Relaxed structures: amorphous SiO2/HfO2 with an oxide layer of 75% Na and 25% La

Each slab has the added oxide between SiO2 below and HfO2 above. Learned potentials melted, quenched and relaxed it. DFT then relaxed only its middle, for up to 12 steps.

A slab (Hf24La2Na6O102Si24), relaxed in r2SCAN:
158
Lattice="10.5 0 0 0 10.5 0 0 0 29" pbc="T T F"
O 0.8 4.905 5.481
O 2.121 7.28 5.465
O 0.813 2.128 5.826
O 10.127 7.461 5.836
O 3.674 9.359 5.77
O 4.831 1.484 5.875
O 3.021 3.514 5.942
Si 0.868 6.426 6.049
O 6.137 9.443 6.105
Si 1.425 3.586 6.229
O 0.05 10.174 6.239
Si 4.831 10.38 6.349
Si 3.241 7.932 6.437
Si 4.372 2.923 6.63
O 5.405 4.219 6.615
O 4.287 6.705 6.621
Si 9.913 8.779 6.79
O 6.742 6.724 6.858
Si 0.687 0.964 6.976
O 8.355 8.876 7.019
Si 6.857 8.357 7.101
Si 5.452 5.758 7.228
O 2.126 0.716 7.719
O 1.055 6.288 7.667
O 1.073 3.748 7.805
O 4.603 10.493 7.941
O 2.691 8.242 7.954
O 10.264 1.556 8.2
O 4.023 2.496 8.173
O 0.096 8.623 8.252
Si 3.498 0.993 8.571
Si 1.317 7.613 8.557
O 6.269 8.581 8.587
O 5.309 5.519 8.835
Si 0.381 2.865 8.959
O 9.698 3.931 9.355
O 6.973 3.818 9.749
O 3.386 0.547 10.101
O 1.333 7.318 10.139
Si 6.742 8.973 10.082
O 7.642 10.338 10.097
Si 5.699 4.726 10.177
O 1.202 2.532 10.295
Si 8.459 3.803 10.374
O 7.606 7.763 10.733
O 4.539 3.798 10.798
O 5.332 9.225 10.882
O 8.668 2.299 10.957
Na 0.359 5.441 11.072
O 8.584 5.207 11.214
Si 3.938 10.008 11.218
Si 7.914 0.902 11.303
O 6.097 5.793 11.354
Si 1.45 8.064 11.636
O 2.906 8.816 11.552
Si 7.583 6.442 11.724
O 6.452 1.339 11.804
O 0.278 9.154 11.778
Si 1.143 2.532 11.971
Si 3.994 3.757 12.347
O 2.689 2.806 12.405
Na 4.495 7.324 12.449
O 8.745 0.207 12.484
O 4.127 0.405 12.533
O 0.713 1.083 12.545
O 0.342 3.772 12.562
O 1.397 6.901 12.706
O 3.764 5.197 12.938
Si 10.292 10.261 12.895
Si 5.383 1.3 12.992
O 7.855 6.787 13.224
O 5.025 2.863 13.302
O 5.963 0.666 14.332
La 1.622 5.099 14.289
O 5.226 8.363 14.298
O 10.196 9.77 14.392
Na 5.398 5.973 14.604
Na 8.487 0.678 15.042
Si 5.521 9.69 15.134
La 8.617 7.448 15.445
Na 5.124 2.437 15.735
O 3.458 5.368 15.686
O 0.25 5.907 15.883
Na 3.119 7.895 15.949
O 6.993 9.632 15.906
O 4.121 10.143 15.87
O 7.028 5.957 16.013
O 8.947 1.154 17.433
O 5.469 3.831 17.5
O 1.799 3.897 17.534
O 1.91 1.151 17.568
O 5.494 1.159 17.563
Hf 3.642 4.994 17.61
O 8.908 6.501 17.628
O 9.031 9.133 17.595
O 1.852 9.168 17.593
O 8.921 4.015 17.654
Hf 0.129 5.267 17.836
Hf 7.12 5.295 17.865
O 5.436 9.172 17.851
Hf 3.693 10.447 17.869
Hf 7.19 10.422 17.91
Hf 0.18 0.042 17.951
O 2.352 6.455 18.076
O 5.098 6.302 18.163
Hf 1.916 2.585 19.11
Hf 5.465 2.554 19.127
Hf 8.91 2.608 19.106
Hf 8.95 7.826 19.172
Hf 1.802 7.954 19.197
O 3.699 1.39 19.339
O 7.228 1.417 19.347
O 0.164 6.703 19.339
Hf 5.554 7.862 19.263
O 0.139 1.431 19.378
O 7.236 6.704 19.393
O 3.65 3.938 19.538
O 0.185 3.945 19.598
O 7.138 3.93 19.604
O 3.631 8.966 19.596
O 7.256 9.218 19.619
O 0.16 9.269 19.619
O 1.923 2.787 21.282
O 5.42 2.789 21.284
O 8.922 2.783 21.286
O 1.922 8.035 21.298
O 5.421 8.036 21.299
O 8.921 8.033 21.297
O 1.923 0.061 21.486
O 5.425 0.061 21.488
O 8.923 0.056 21.491
O 1.922 5.313 21.483
O 5.428 5.313 21.488
O 8.925 5.311 21.484
Hf 0.173 4.199 21.768
Hf 3.674 4.201 21.768
Hf 7.175 4.199 21.772
Hf 0.174 9.447 21.782
Hf 3.673 9.448 21.782
Hf 7.172 9.447 21.784
Hf 1.924 1.538 22.868
Hf 5.424 1.537 22.869
Hf 8.924 1.532 22.87
Hf 1.924 6.78 22.878
Hf 5.425 6.782 22.879
Hf 8.925 6.779 22.878
O 0.176 2.828 23.239
O 3.67 2.829 23.239
O 7.169 2.826 23.241
O 0.174 0.389 23.3
O 3.674 0.39 23.299
O 7.174 0.388 23.303
O 0.173 5.633 23.299
O 3.673 5.634 23.297
O 7.179 5.633 23.302
O 0.174 8.074 23.253
O 3.672 8.075 23.253
O 7.169 8.073 23.255

A slab (Hf24La2Na6O102Si24), relaxed in r2SCAN:
158
Lattice="10.5 0 0 0 10.5 0 0 0 28" pbc="T T F"
O 8.537 1.519 5.041
O 7.318 6.586 5.143
O 7.627 9.33 5.077
O 8.149 4.062 5.316
O 9.685 7.836 5.273
O 0.241 3.421 5.383
O 1.026 5.926 5.547
Si 9.214 2.897 5.7
O 5.529 4.662 5.688
Si 8.112 7.9 5.707
Si 7.677 0.293 5.771
O 2.837 4.144 5.935
Si 7.079 5.138 5.877
Si 0.442 7.311 6.125
O 6.146 0.677 6.205
Si 1.261 4.443 6.184
O 1.574 8.473 6.391
Si 4.309 4.074 6.613
O 4.557 2.524 6.925
O 8.451 0.153 7.189
O 9.367 2.627 7.298
O 7.882 7.853 7.328
Si 5.653 1.527 7.524
O 7.405 5.312 7.469
O 10.353 6.924 7.576
O 3.285 7.091 7.689
O 0.984 4.418 7.804
Si 2.449 8.462 7.775
O 4.376 4.827 8.048
Si 8.473 1.536 8.058
O 7.002 2.208 8.127
O 3.362 9.729 8.123
Si 7.291 6.694 8.317
O 5.745 7.101 8.465
Si 4.351 6.326 8.624
O 5.101 0.83 8.855
O 1.501 8.229 9.05
Si 0.077 7.422 9.11
Si 1.117 4.681 9.365
Si 3.959 10.383 9.463
O 8.771 1.226 9.599
O 8.06 6.709 9.684
O 0.38 6.002 9.889
O 9.808 8.595 9.937
O 2.819 0.696 10.25
O 4.059 6.09 10.202
Na 7.416 8.988 10.181
O 1.846 3.785 10.342
O 4.748 9.254 10.311
O 0.33 1.559 10.953
Si 9.26 1.266 11.147
Si 1.687 0.781 11.409
Si 10.19 9.093 11.457
O 1.16 9.743 11.716
O 9.062 10.241 11.71
Si 4.481 6.08 11.758
Na 8.246 6.242 11.949
Si 4.872 8.987 11.937
O 8.464 2.254 12.127
O 6.038 5.769 12.292
O 4.139 7.553 12.281
O 9.947 7.802 12.346
O 6.441 8.865 12.292
Na 1.653 4.132 12.545
O 2.215 1.642 12.643
O 3.953 4.779 12.637
O 3.995 10.026 12.716
Na 4.507 1.604 13.048
O 6.27 3.267 13.043
O 1.794 6.733 13.195
Si 5.473 4.626 13.391
Si 7.493 2.237 13.489
O 6.705 0.853 13.631
Si 0.265 6.992 13.553
O 9.93 5.629 13.728
Si 1.793 1.691 14.299
Hf 6.851 9.379 14.284
O 0.204 1.326 14.381
La 2.836 8.678 14.435
O 2.169 3.182 14.682
O 8.302 2.682 14.82
Na 2.519 5.316 14.84
O 8.065 7.916 14.766
O 0.328 8.075 14.799
O 2.657 0.506 14.938
O 5.362 4.817 14.94
O 5.165 8.87 15.078
O 8.278 10.286 15.569
O 3.884 6.823 15.79
Hf 9.508 1.322 15.967
La 9.671 4.963 15.953
Hf 9.374 8.593 16.137
Na 4.348 0.991 16.209
O 1.185 5.939 16.572
O 10.493 2.911 16.831
O 0.154 10.229 16.807
Hf 4.751 5.334 16.864
O 5.528 3.13 17.074
O 6.268 6.633 17.052
O 9.184 6.839 17.097
Hf 4.786 8.301 17.122
O 5.8 10.105 17.087
O 3.029 9.277 17.2
O 8.177 1.509 17.778
O 3.05 4.198 17.807
O 2.87 1.531 18.118
O 8.16 4.799 18.124
O 8.413 8.835 18.077
O 3.786 6.72 18.219
Hf 1.288 3.03 18.281
Hf 1.82 6.459 18.322
Hf 1.569 10.125 18.259
Hf 7.196 3.164 18.397
Hf 7.654 6.876 18.419
Hf 7.122 10.287 18.422
Hf 4.284 2.842 18.635
O 0.935 8.274 18.864
O 0.536 1.31 19.021
O 5.815 1.48 19.044
O 5.592 4.565 19.001
O 0.695 4.815 19.01
O 6.031 8.355 18.956
O 1.921 3.06 20.603
O 7.168 3.065 20.582
O 1.919 6.564 20.605
O 7.167 6.569 20.584
O 1.921 10.067 20.604
O 7.166 10.075 20.58
O 4.639 3.067 20.786
O 9.894 3.062 20.79
O 4.637 6.569 20.782
O 9.894 6.565 20.793
O 4.637 10.068 20.784
O 9.893 10.064 20.788
Hf 0.511 1.313 21.085
Hf 5.756 1.318 21.065
Hf 0.508 4.813 21.087
Hf 5.755 4.818 21.066
Hf 0.51 8.316 21.087
Hf 5.754 8.32 21.063
Hf 3.176 3.064 22.184
Hf 8.416 3.063 22.171
Hf 3.176 6.566 22.185
Hf 8.417 6.566 22.172
Hf 3.176 10.066 22.185
Hf 8.417 10.067 22.169
O 7.124 1.322 22.541
O 7.123 4.82 22.539
O 7.124 8.325 22.534
O 1.88 1.317 22.562
O 4.325 1.315 22.602
O 9.566 1.312 22.603
O 1.879 4.815 22.561
O 4.323 4.817 22.6
O 9.563 4.813 22.603
O 1.88 8.317 22.562
O 4.324 8.316 22.601
O 9.564 8.316 22.605

A slab (Hf24La2Na6O102Si24), relaxed in r2SCAN:
158
Lattice="10.5 0 0 0 10.5 0 0 0 28" pbc="T T F"
O 0.289 7.352 5.095
O 8.168 8.371 5.094
O 5.524 9.154 5.225
O 7.539 0.433 5.254
O 8.546 5.795 5.303
O 2.95 8.216 5.3
O 7.878 3.098 5.629
Si 9.219 7.242 5.628
Si 7.068 9.426 5.696
O 3.415 0.221 5.956
O 9.895 1.526 6.022
O 10.325 4.081 6
Si 1.636 7.568 6.022
Si 4.06 9.236 5.955
Si 8.265 1.59 6.131
O 1.94 2.366 6.149
Si 8.732 4.411 6.122
Si 0.412 2.685 6.565
O 2.099 6.208 6.795
Si 2.875 1.327 7
O 9.375 7.399 7.246
O 1.203 8.597 7.212
O 7.112 9.356 7.327
O 4.313 8.902 7.506
O 4.19 2.051 7.646
O 7.849 1.303 7.71
O 8.316 4.594 7.666
Si 10.303 8.498 8.009
O 9.588 9.929 7.959
O 1.874 0.763 8.19
O 0.317 2.795 8.194
O 5.764 4.244 8.195
O 3.12 4.274 8.22
Si 2.657 5.803 8.269
Si 8.041 10.284 8.295
Si 4.426 3.384 8.548
O 3.954 6.67 8.725
Si 7.241 4.399 8.861
Si 3.874 8.263 8.909
Si 0.946 1.691 9.218
O 1.44 5.825 9.319
O 2.34 8.413 9.273
O 10.429 8.31 9.624
O 7.456 3.06 9.778
O 7.401 5.629 9.927
O 7.892 10.223 9.914
O 10.301 0.872 9.991
O 4.549 3.022 10.093
O 4.58 8.885 10.24
O 1.825 2.399 10.382
Si 1.294 8.494 10.49
O 9.883 5.446 10.822
Si 9.111 0.301 10.948
Si 0.945 5.759 10.853
O 2.033 9.777 11.219
O 4.333 0.677 11.269
Si 8.339 5.661 11.301
Si 7.508 2.832 11.375
Si 3.693 9.717 11.398
Si 4.599 2.241 11.483
O 1.305 7.226 11.507
Na 6.728 8.442 11.453
O 8.462 1.59 11.723
O 1.704 4.646 11.727
Si 1.889 3.035 11.903
O 9.611 9.729 11.987
O 6.078 2.486 12.091
O 8.062 4.191 12.055
O 8.116 6.883 12.242
O 3.449 2.832 12.444
O 3.858 9.026 12.8
O 0.935 2.372 12.965
Na 0.933 0.147 13.074
O 6.246 8.558 13.647
Si 4.855 9.187 14.148
La 9.817 3.873 14.24
La 8.959 8.65 14.191
Na 6.317 6.491 14.583
O 4.801 0.244 14.65
Na 6.614 1.532 14.733
Na 3.135 1.927 14.829
Na 2.157 7.235 14.822
O 0.806 9.388 14.831
O 0.951 5.1 14.94
O 7.974 4.899 14.959
O 8.11 10.375 14.998
O 4.053 8.47 15.368
O 9.778 3.504 16.549
O 2.876 3.402 16.632
O 9.501 8.723 16.641
O 2.676 0.517 16.682
O 6.087 3.535 16.695
O 6.355 8.84 16.726
Hf 0.794 10.016 16.693
O 9.775 0.829 16.809
O 6.243 0.859 16.838
O 2.804 6.019 16.803
O 6.126 6.05 16.806
Hf 4.624 10.049 16.819
O 9.721 6.007 16.885
Hf 1.004 4.806 16.973
Hf 7.92 4.799 16.959
Hf 7.963 10.085 17.08
Hf 4.46 4.657 17.25
O 1.171 8.474 17.941
O 4.312 8.539 18.191
Hf 2.701 2.007 18.255
Hf 6.232 2.202 18.321
Hf 9.777 2.195 18.281
Hf 9.679 7.419 18.267
Hf 6.238 7.468 18.259
O 1.024 3.296 18.408
O 8.002 3.312 18.396
Hf 2.748 7.288 18.366
O 7.981 8.58 18.604
O 4.449 0.748 18.658
O 1 0.772 18.734
O 4.442 3.29 18.679
O 0.997 6.039 18.748
O 7.931 6.074 18.693
O 7.991 0.829 18.756
O 4.484 6.022 18.802
O 2.728 1.933 20.412
O 6.224 1.93 20.41
O 9.727 1.927 20.41
O 2.72 7.181 20.406
O 6.227 7.178 20.408
O 9.729 7.178 20.408
O 9.727 4.65 20.597
O 2.725 4.654 20.601
O 6.227 4.653 20.602
O 2.727 9.906 20.603
O 6.226 9.903 20.6
O 9.727 9.902 20.599
Hf 0.977 0.523 20.893
Hf 4.477 0.523 20.894
Hf 7.977 0.52 20.892
Hf 0.975 5.772 20.89
Hf 4.476 5.77 20.889
Hf 7.978 5.769 20.89
Hf 2.726 3.187 21.994
Hf 6.226 3.185 21.993
Hf 9.727 3.186 21.992
Hf 2.725 8.435 21.99
Hf 6.226 8.435 21.99
Hf 9.727 8.434 21.991
O 0.977 1.895 22.366
O 4.477 1.896 22.367
O 7.976 1.894 22.362
O 0.974 4.337 22.419
O 4.476 4.337 22.419
O 7.978 4.336 22.42
O 0.976 7.144 22.364
O 4.472 7.145 22.357
O 7.978 7.144 22.36
O 0.975 9.586 22.42
O 4.477 9.585 22.42
O 7.976 9.585 22.419

A slab (Hf24La2Na6O102Si24), relaxed in r2SCAN:
158
Lattice="10.5 0 0 0 10.5 0 0 0 29" pbc="T T F"
O 8.62 4.161 5.479
O 0.747 5.16 5.637
O 5.714 4.137 5.671
O 2.702 7.331 5.764
O 5.277 7.773 5.951
O 3.892 2.138 6.099
Si 7.195 4.681 6.149
O 7.341 6.293 6.088
Si 10.064 4.243 6.298
O 3.81 9.864 6.276
O 3.202 4.806 6.387
Si 2.022 5.938 6.354
Si 4.367 3.67 6.522
Si 3.845 8.242 6.519
O 0.061 2.708 6.648
O 7.486 8.92 6.737
Si 6.628 7.547 6.805
O 9.301 0.423 6.917
Si 3.911 0.792 7.057
Si 8.727 9.537 7.568
O 7.202 4.192 7.687
O 9.688 4.899 7.75
O 1.394 6.51 7.736
O 9.757 8.275 7.65
Si 9.943 1.676 7.772
O 2.667 0.768 8.068
O 5.21 1.019 8.053
O 4.679 3.568 8.111
O 3.847 7.892 8.123
O 6.277 7.185 8.371
Si 0.535 7.675 8.457
Si 8.517 4.153 8.607
O 8.979 2.593 8.723
O 1.433 8.998 8.701
O 0.371 0.977 8.903
Si 5.148 2.332 9.039
O 8.257 10.079 9.019
Si 1.675 0.043 9.104
Si 4.896 7.31 9.229
O 6.527 2.692 9.766
O 10.485 7.004 9.807
O 8.7 4.968 9.989
O 4.608 5.882 9.956
O 4.028 2.063 10.242
Si 8.304 10.233 10.647
Si 9.945 5.75 10.688
O 4.769 8.137 10.663
O 1.837 10.442 10.732
O 9.716 0.352 11.19
O 7.084 0.662 11.197
O 0.713 4.861 11.205
Si 6.937 2.337 11.329
Si 4.393 6.619 11.443
O 8.211 8.773 11.379
O 2.79 6.536 11.724
Si 3.955 2.613 11.803
Si 0.596 10.246 11.796
Na 4.792 10.22 11.798
O 8.145 3.114 11.895
O 3.041 3.924 11.989
O 9.293 6.443 11.991
O 5.539 2.757 12.142
Si 1.993 5.187 12.228
O 0.264 8.699 12.226
Si 9.271 8.003 12.391
O 5.355 6.33 12.632
O 3.396 1.442 12.785
Na 9.975 2.753 12.981
Na 6.773 4.654 13.018
O 0.983 0.564 13.121
Na 6.566 8.063 13.239
O 1.54 5.434 13.724
O 5.868 10.178 13.84
O 8.725 8.021 13.864
Si 2.396 0.855 13.979
O 7.102 2.196 14.371
O 3.042 9.954 14.496
Si 6.881 0.653 14.711
O 1.921 1.797 15.144
La 1.536 7.591 15.068
O 8.268 10.402 15.053
O 9.721 3.138 15.219
O 3.992 7.564 15.248
O 6.731 5.02 15.317
Na 1.682 3.969 15.457
Hf 4.814 9.391 15.523
O 6.475 8.12 15.654
Hf 7.921 3.421 15.793
O 9.995 6.631 15.906
Hf 8.681 8.385 15.886
O 0.05 9.217 15.872
O 5.915 0.67 16.072
Hf 5.383 6.288 16.06
La 10.296 1.005 16.307
O 3.82 5.051 16.413
O 7.982 1.956 17.254
O 1.888 7.419 17.44
O 8.401 4.423 17.549
O 8.221 7.213 17.649
O 4.87 9.589 17.585
O 8.4 9.744 17.64
O 1.152 4.766 17.679
Hf 9.802 5.806 17.682
Hf 6.705 0.276 17.935
O 4.968 6.761 18.001
Hf 3.005 5.748 18.095
O 0.806 1.757 18.228
Na 4.821 2.942 19.189
Hf 7.972 3.159 19.174
Hf 1.155 3.332 19.187
O 10.215 7.034 19.243
Hf 4.615 8.368 19.216
Hf 8.581 8.417 19.214
O 6.618 1.588 19.345
Hf 1.396 8.315 19.252
O 2.992 4.218 19.494
O 9.89 4.133 19.649
O 6.588 9.229 19.561
O 2.995 9.581 19.626
O 6.615 4.36 19.676
O 3.01 7.045 19.677
O 10.201 9.544 19.661
O 1.299 3.084 21.32
O 4.797 3.089 21.317
O 8.306 3.084 21.319
O 1.302 8.333 21.327
O 4.801 8.337 21.325
O 8.31 8.332 21.328
O 1.297 0.361 21.522
O 4.799 0.363 21.517
O 8.302 0.359 21.521
O 1.3 5.611 21.52
O 4.802 5.615 21.512
O 8.302 5.612 21.517
Hf 3.051 4.501 21.801
Hf 6.551 4.502 21.8
Hf 10.051 4.499 21.805
Hf 3.048 9.749 21.81
Hf 10.051 9.747 21.813
Hf 6.549 9.75 21.809
Hf 1.298 1.838 22.907
Hf 4.798 1.839 22.901
Hf 8.3 1.836 22.905
Hf 1.302 7.084 22.912
Hf 4.803 7.085 22.907
Hf 8.304 7.083 22.91
O 3.049 0.693 23.332
O 6.547 0.692 23.33
O 10.048 0.691 23.335
O 3.048 3.134 23.276
O 6.547 3.132 23.271
O 10.049 3.132 23.281
O 3.055 5.938 23.329
O 6.551 5.939 23.328
O 10.05 5.937 23.333
O 3.05 8.381 23.283
O 6.553 8.381 23.281
O 10.054 8.379 23.29

A slab (Hf24La2Na6O102Si24), relaxed in r2SCAN:
158
Lattice="10.5 0 0 0 10.5 0 0 0 28" pbc="T T F"
O 6.755 5.609 5.13
O 3.919 6.022 5.121
O 9.316 6.219 5.138
O 10.026 8.776 5.137
O 8.464 3.611 5.305
O 1.366 6.71 5.303
O 8.96 0.891 5.519
Si 8.218 5.173 5.704
Si 10.4 7.28 5.705
O 2.693 2.35 5.817
Si 5.292 5.45 5.804
O 5.055 3.831 5.872
O 0.951 0.298 5.985
Si 9.948 10.167 5.987
Si 8.991 2.382 6.224
Si 2.692 6.386 6.155
O 4.995 1.237 6.512
Si 4.161 2.634 6.489
O 0.071 2.704 6.496
Si 1.38 1.749 6.583
O 3.12 7.67 7.049
O 5.299 9.043 7.123
O 2.547 5.173 7.248
O 5.401 6.365 7.171
O 8.339 5.241 7.323
O 10.437 7.407 7.336
O 9.418 9.768 7.485
Si 5.199 0.071 7.638
O 8.08 2.36 7.578
Si 4.609 7.704 7.706
O 3.86 3.095 8.011
O 1.715 1.569 8.146
O 6.625 0.3 8.346
Si 9.597 8.398 8.335
O 3.906 0.121 8.616
Si 3.162 4.442 8.576
O 8.208 7.57 8.605
Si 7.548 1.501 8.846
Si 8.342 5.941 8.764
Na 2.061 8.455 9.05
Si 2.762 1.017 9.335
O 4.239 5.358 9.342
O 4.821 7.864 9.257
O 6.979 5.27 9.444
O 6.59 2.564 9.554
O 1.944 4.274 9.64
O 8.63 0.832 9.841
O 9.499 5.519 9.819
O 9.934 8.979 9.809
O 1.937 10.37 10.133
Si 4.513 6.66 10.333
O 3.506 1.981 10.383
Si 6.655 3.961 10.362
O 2.972 7.184 10.613
Si 9.22 10.155 10.799
O 5.308 3.839 11.236
Si 1.611 4.364 11.247
O 7.977 3.819 11.315
Si 9.325 4.784 11.314
O 0.113 3.746 11.433
O 5.489 6.666 11.533
O 10.435 0.307 11.635
Si 4.113 2.789 11.703
Si 1.416 10.117 11.691
O 1.119 8.497 11.832
O 8.085 9.639 11.861
O 1.387 5.82 11.951
Si 2.145 7.249 12.002
O 2.804 3.696 12.085
O 9.212 5.701 12.585
O 2.424 0.17 12.734
Na 5.23 8.587 12.764
O 4.696 1.973 12.923
Na 7.091 2.19 13.091
Na 7.008 6.18 13.188
O 3.103 7.54 13.213
Si 8.04 9.587 13.564
O 9.559 9.82 14.019
O 7.064 0.224 14.233
O 7.316 8.29 14.217
O 1.258 2.307 14.487
La 10.135 4.402 14.483
O 8.979 2.39 14.55
Na 0.349 8.144 14.64
La 3.31 0.988 14.729
Hf 10.363 1.031 14.849
O 5.171 6.235 14.861
O 4.507 9.197 14.967
Hf 3.64 7.347 15.141
O 7.942 5.174 15.183
O 1.669 6.295 15.212
O 1.495 10.002 15.395
Hf 6.376 9.576 15.91
Na 6.972 2.679 16.118
Hf 6.62 5.988 16.304
O 5.444 0.712 16.641
O 10.377 4.73 16.794
O 10.286 0.921 16.852
O 5.663 4.422 16.931
O 5.751 7.884 16.903
O 3.071 7.363 17.137
O 0.293 8.07 17.076
O 2.682 1.181 17.19
Hf 1.353 6.129 17.174
O 8.041 9.329 17.275
Hf 1.36 10.041 17.355
O 2.61 4.721 17.793
O 8.12 6.287 17.905
O 8.127 2.877 18.029
Hf 4.265 0.825 18.335
Hf 9.222 8.08 18.301
Hf 4.38 4.462 18.439
Hf 9.245 4.572 18.401
Hf 9.281 1.353 18.506
Hf 4.417 8.086 18.471
O 2.968 9.576 18.503
O 5.006 2.627 18.947
O 0.063 6.223 18.945
O 10.364 9.862 18.93
O 10.49 2.791 18.989
O 5.151 6.244 18.989
O 5.463 9.752 18.976
O 4.054 1 20.589
O 9.304 1.005 20.586
O 4.058 4.501 20.589
O 9.307 4.506 20.588
O 4.06 8.006 20.592
O 9.311 7.998 20.59
O 1.329 1 20.782
O 6.579 1.001 20.786
O 1.333 4.501 20.784
O 6.582 4.502 20.783
O 1.338 8 20.783
O 6.585 7.999 20.785
Hf 0.215 2.751 21.07
Hf 5.464 2.751 21.073
Hf 0.217 6.251 21.073
Hf 5.468 6.25 21.073
Hf 0.217 9.748 21.069
Hf 5.466 9.749 21.074
Hf 2.8 0.999 22.171
Hf 8.049 1.001 22.171
Hf 2.8 4.498 22.173
Hf 8.052 4.501 22.172
Hf 2.804 7.999 22.174
Hf 8.054 7.999 22.173
O 4.091 2.75 22.541
O 9.342 2.753 22.539
O 4.095 6.248 22.542
O 9.346 6.25 22.545
O 4.095 9.751 22.547
O 9.344 9.752 22.537
O 1.651 2.748 22.599
O 6.901 2.752 22.6
O 6.905 6.25 22.602
O 1.654 6.25 22.603
O 1.653 9.748 22.598
O 6.904 9.749 22.599

A slab (Hf24La2Na6O102Si24), relaxed in r2SCAN:
158
Lattice="10.5 0 0 0 10.5 0 0 0 29" pbc="T T F"
O 10.09 9.16 5.489
O 9.346 1.275 5.573
O 10.116 6.56 5.558
O 9.196 4.045 5.704
O 2.081 8.043 5.798
Si 0.441 7.893 6.07
O 7.469 5.895 6.239
Si 9.087 5.543 6.35
Si 9.2 10.285 6.265
O 4.703 9.292 6.388
O 7.614 9.796 6.361
Si 9.341 2.633 6.494
O 4.55 5.86 6.545
O 5.853 1.203 6.555
Si 3.198 8.731 6.87
Si 6.062 10.117 6.9
O 5.995 3.833 7.016
Si 6.083 5.442 7.012
O 0.166 2.857 7.396
Si 6.465 2.39 7.498
O 8.076 2.392 7.473
O 2.293 9.936 7.465
Si 3.392 6.002 7.746
O 0.282 7.858 7.712
O 10.027 10.475 7.67
O 1.754 5.787 7.813
O 9.614 5.577 7.926
O 3.493 7.612 8.023
Si 1.002 10.329 8.364
O 6.267 6.156 8.455
Si 0.398 6.431 8.522
O 6.15 9.936 8.517
O 3.85 4.76 8.716
O 1.461 1.271 8.945
Si 0.568 2.601 8.938
O 6.029 2.026 9.016
O 1.488 3.78 9.5
Si 6.431 0.6 9.663
O 1.032 9.402 9.717
O 9.817 2.364 9.88
Na 3.981 8.976 9.914
Si 2.998 4.101 9.969
O 7.945 0.51 10.136
O 0.178 6.358 10.082
Si 6.588 6.402 10.059
O 3.728 2.719 10.334
O 8.107 6.963 10.255
O 5.543 7.503 10.675
O 5.333 0.601 10.846
Si 8.798 1.684 10.95
O 6.355 5.056 10.935
Si 9.479 6.808 11.121
O 2.268 7.601 11.112
O 7.751 2.91 11.152
O 2.869 5.061 11.23
Si 1.106 8.755 11.214
Si 4.505 1.886 11.47
O 10.118 8.222 11.646
Si 6.746 3.846 11.942
Si 2.622 6.36 12.19
O 4.3 9.154 12.221
O 9.408 1.156 12.275
O 5.446 2.919 12.298
O 9.279 5.708 12.252
Si 5.192 7.77 12.317
O 1.691 9.819 12.285
O 3.415 1.171 12.399
Na 0.991 1.61 12.8
O 4.124 6.629 12.79
Si 3.2 10.117 12.959
O 6.45 7.71 13.233
O 1.531 6.285 13.306
O 7.393 4.319 13.369
Si 8.796 5.204 13.748
Na 8.657 1.971 14.25
Na 8.18 8.65 14.427
O 9.887 4.27 14.463
O 3.168 10.142 14.496
O 8.391 6.388 14.712
O 0.226 1.585 14.871
Na 1.136 10.198 15.297
La 6.117 6.363 15.442
La 0.859 6.805 15.546
O 2.546 3.338 15.639
O 10.024 8.698 15.747
Na 4.445 0.714 15.81
Hf 0.623 3.162 15.783
O 6.346 8.378 16.02
O 2.649 7.924 16.212
O 1.293 5.101 17.258
O 7.293 5.194 17.283
O 4.611 2.246 17.427
O 7.755 2.422 17.426
O 4.509 4.896 17.473
O 8.014 10.296 17.52
O 0.996 2.521 17.611
O 1.08 10.257 17.591
Hf 2.877 3.482 17.676
Hf 9.748 9.148 17.665
O 4.483 9.864 17.695
Hf 2.591 8.865 17.925
Hf 6.476 8.978 17.908
Hf 6.218 3.451 17.951
O 0.607 7.68 18.127
O 8.302 7.818 18.257
O 5.91 7.267 18.805
Hf 1.061 5.979 19.047
Hf 7.849 6.048 19.002
Hf 8.073 1.188 19.107
O 2.907 7.258 19.094
Hf 4.49 0.89 19.16
Hf 0.915 1.149 19.167
O 2.824 2.091 19.231
Hf 4.441 6.005 19.179
O 9.685 5.299 19.445
O 6.201 2.139 19.483
O 9.722 2.157 19.476
O 2.72 4.726 19.526
O 9.775 10.119 19.546
O 6.225 4.792 19.617
O 2.759 10.1 19.65
O 6.264 10.111 19.608
O 0.973 6.007 21.249
O 0.978 0.759 21.252
O 4.49 0.754 21.256
O 7.99 0.758 21.253
O 4.489 6.003 21.251
O 7.977 6.009 21.252
O 0.979 3.483 21.442
O 4.481 3.478 21.44
O 7.979 3.482 21.444
O 0.984 8.733 21.438
O 4.487 8.73 21.444
O 7.985 8.732 21.449
Hf 2.73 4.597 21.73
Hf 6.23 4.601 21.735
Hf 9.728 4.601 21.733
Hf 2.735 9.849 21.735
Hf 6.237 9.849 21.738
Hf 9.735 9.853 21.736
Hf 0.979 2.016 22.834
Hf 4.482 2.016 22.835
Hf 7.982 2.016 22.835
Hf 0.981 7.267 22.829
Hf 4.484 7.263 22.832
Hf 7.983 7.263 22.836
O 2.732 0.724 23.203
O 6.238 0.725 23.207
O 9.735 0.725 23.209
O 2.731 5.974 23.194
O 6.232 5.974 23.208
O 9.728 5.975 23.204
O 2.731 3.165 23.26
O 6.228 3.167 23.264
O 9.729 3.167 23.262
O 2.732 8.414 23.26
O 6.232 8.415 23.266
O 9.737 8.416 23.262
